Relaxed structures from a DFT study of a free-standing 0.97 nm diameter [110] nanowire of Ir (Fm-3m); 14 atoms per repeat

They can include metastable forms, forms that only their symmetry keeps from distorting, and reference structures, such as a clean host or a free molecule. Many lattices were held, and may come from another functional.

A wire (14 Ir atoms), relaxed in PBEsol:
14
Lattice="2.724 0 0 0 19.2 0 0 -9.6 16.6277" pbc="T F F"
Ir 1.362 4.814 5.045
Ir 0 2.591 5.085
Ir 0 7.068 5.107
Ir 1.362 3.258 7.224
Ir 0 5.56 7.238
Ir 1.362 7.878 7.211
Ir 0 1.02 7.307
Ir 0 8.58 9.32
Ir 1.362 1.722 9.417
Ir 0 4.04 9.389
Ir 1.362 6.342 9.404
Ir 0 2.532 11.521
Ir 0 7.009 11.542
Ir 1.362 4.786 11.583

A wire (14 Ir atoms), relaxed in r2SCAN:
14
Lattice="2.724 0 0 0 19.2 0 0 -9.6 16.6277" pbc="T F F"
Ir 1.362 4.82 5.029
Ir 0 2.585 5.062
Ir 0 7.08 5.09
Ir 1.362 3.24 7.211
Ir 0 5.56 7.239
Ir 1.362 7.891 7.2
Ir 0 0.995 7.31
Ir 0 8.605 9.318
Ir 1.362 1.71 9.428
Ir 0 4.04 9.388
Ir 1.362 6.361 9.417
Ir 0 2.52 11.538
Ir 1.362 4.78 11.599
Ir 0 7.015 11.566

A wire (14 Ir atoms, net moment 2.5 μB), relaxed in r2SCAN:
14
Lattice="2.724 0 0 0 19.2 0 0 -9.6 16.6277" pbc="T F F"
Ir 1.362 4.814 5.019
Ir 0 2.579 5.065
Ir 0 7.076 5.094
Ir 1.362 3.246 7.215
Ir 0 5.563 7.235
Ir 1.362 7.902 7.202
Ir 0 0.996 7.303
Ir 0 8.604 9.325
Ir 1.362 1.698 9.426
Ir 0 4.037 9.393
Ir 1.362 6.354 9.412
Ir 0 2.524 11.533
Ir 1.362 4.786 11.609
Ir 0 7.021 11.563
